Relaxed surfaces of Sc15Hf6B36Cd2Hg4 (C2/m)

Miller indices refer to the conventional cell with roughly a = 5.5 Å, b = 9.4 Å, c = 28.4 Å, beta = 90.0°. A slab's termination, or an adsorbate's site, needn't be the most stable one. Unless it was free, the lattice is the bulk crystal's, which may come from another functional.

A (001) slab (36 B, 2 Cd, 6 Hf, 4 Hg and 15 Sc atoms), relaxed in r2SCAN:
63
Lattice="5.4565 0 0 -2.7282 4.7268 0 0 0 41.0886" pbc="T T F"
Cd 3.635 0 7.426
Hg 0.907 1.576 7.574
Hg 3.635 3.151 7.574
Sc 5.453 0 10.074
Sc 2.729 1.573 10.074
Sc 0 3.153 10.074
B 1.818 0 11.759
B 3.637 0 11.762
B -0.91 1.576 11.759
B 0.909 1.576 11.763
B 1.818 3.151 11.759
B 3.637 3.151 11.763
Hf 5.456 0 13.508
Hf 2.728 1.575 13.508
Hf -0.001 3.151 13.508
B 1.818 0 15.253
B 3.637 0 15.251
B 0.909 1.576 15.25
B 4.546 1.576 15.253
B 1.818 3.151 15.253
B 3.637 3.151 15.25
Sc 0 0 17.019
Sc 2.728 1.576 17.019
Sc 0 3.151 17.019
B 1.819 0 18.781
B 3.637 0 18.782
B -0.91 1.576 18.781
B 0.909 1.576 18.782
B -1.819 3.151 18.782
B 1.819 3.151 18.781
Sc 0 0 20.544
Sc 2.728 1.576 20.544
Sc 0 3.151 20.544
B 1.819 0 22.307
B 3.638 0 22.307
B -0.909 1.576 22.307
B 0.91 1.576 22.307
B -1.819 3.151 22.307
B 1.819 3.151 22.307
Sc 0 0 24.07
Sc 2.729 1.576 24.07
Sc 0 3.151 24.07
B 1.819 0 25.838
B 3.638 0 25.836
B -0.909 1.576 25.838
B 0.91 1.576 25.836
B -1.818 3.151 25.836
B 1.819 3.151 25.838
Hf 0.001 0 27.581
Hf 2.729 1.575 27.581
Hf 0.001 3.151 27.581
B 1.82 0 29.326
B 3.639 0 29.33
B -0.909 1.576 29.326
B 0.91 1.576 29.33
B -1.818 3.151 29.33
B 1.82 3.151 29.326
Sc 0.004 0 31.014
Sc 2.728 1.573 31.015
Sc 0 3.153 31.015
Hg -0.907 1.576 33.514
Hg 1.821 3.151 33.514
Cd 1.822 0 33.662
